Relaxed point defects in MgHg2Te3 (Cc)

Each is one defect in a periodic cell, named by the atoms that it adds and removes. Nearby atoms may have rearranged, and its site needn't be the most stable one. Unless it was free, the lattice is the bulk crystal's, which may come from another functional.

One interstitial Cu atom (CuHg24Mg12Te36), relaxed in r2SCAN with the lattice free:
73
Lattice="12.0261 6.9414 0.0039 -24.0418 -27.7835 -0.0162 13.4169 13.8815 -15.1404" pbc="T T T"
Hg -6.629 -10.425 -15.137
Hg 1.398 -1.162 -15.119
Hg 9.447 3.534 -15.124
Hg 13.451 10.37 -15.137
Hg -2.579 -8.03 -14.9
Te -7.995 -12.744 -14.22
Te 0.09 -3.518 -14.197
Te 4.085 -1.137 -14.168
Te 8.025 1.226 -14.194
Te 8.075 5.838 -14.167
Te 12.045 8.093 -14.191
Te 16.123 10.372 -14.178
Te 20.12 17.344 -14.217
Te 24.181 19.684 -14.141
Mg -11.957 -15.083 -11.356
Hg -7.979 -12.738 -11.378
Hg -3.96 -10.452 -11.381
Mg 4.051 -1.168 -11.371
Mg 8.058 5.774 -11.371
Hg -3.956 -5.809 -11.336
Hg 0.053 -3.525 -11.341
Hg 4.061 3.438 -11.33
Hg 12.078 8.075 -11.337
Te -5.327 -8.134 -10.437
Te -1.265 -5.871 -10.386
Te 2.744 -3.458 -10.42
Te 2.734 1.099 -10.378
Te 6.755 3.487 -10.404
Te 10.704 5.746 -10.438
Te 10.741 10.416 -10.408
Te 14.735 12.71 -10.406
Te 18.757 14.988 -10.416
Mg -5.293 -12.689 -7.657
Hg -13.209 -17.199 -7.582
Hg -9.311 -15.006 -7.566
Hg -5.343 -8.091 -7.594
Mg -1.28 -5.825 -7.589
Hg 2.72 -3.444 -7.579
Mg 2.702 1.142 -7.584
Hg 6.78 3.446 -7.563
Hg 10.731 5.74 -7.602
Te 9.36 8.088 -6.679
Te -6.624 -10.449 -6.644
Te -2.655 -8.051 -6.59
Te 1.354 -5.757 -6.619
Te 1.378 -1.121 -6.603
Te 5.344 1.173 -6.634
Te 9.449 3.403 -6.614
Te 13.474 10.393 -6.586
Te -6.477 -14.994 -6.536
Cu -16.324 -21.073 -5.223
Hg -10.68 -17.369 -3.751
Hg -10.688 -12.763 -3.774
Hg -6.69 -10.464 -3.795
Mg -2.666 -8.107 -3.794
Hg -2.671 -3.523 -3.766
Mg 1.337 -1.196 -3.811
Hg 5.347 1.103 -3.786
Hg -14.613 -19.59 -3.718
Mg -6.705 -15.093 -3.725
Te 3.972 -1.2 -2.851
Te -12.059 -15.073 -2.835
Te -8.002 -12.798 -2.808
Te -4.001 -10.377 -2.835
Te -3.998 -5.854 -2.809
Te 0.023 -3.468 -2.839
Te 4.022 3.447 -2.83
Te 7.973 5.737 -2.811
Te 12.072 8.029 -2.8
Mg -12.027 -19.683 -0.012
Mg -8.035 -12.746 -0.014
Mg -4.01 -5.784 -0.012
Hg 3.999 -1.158 -0.003
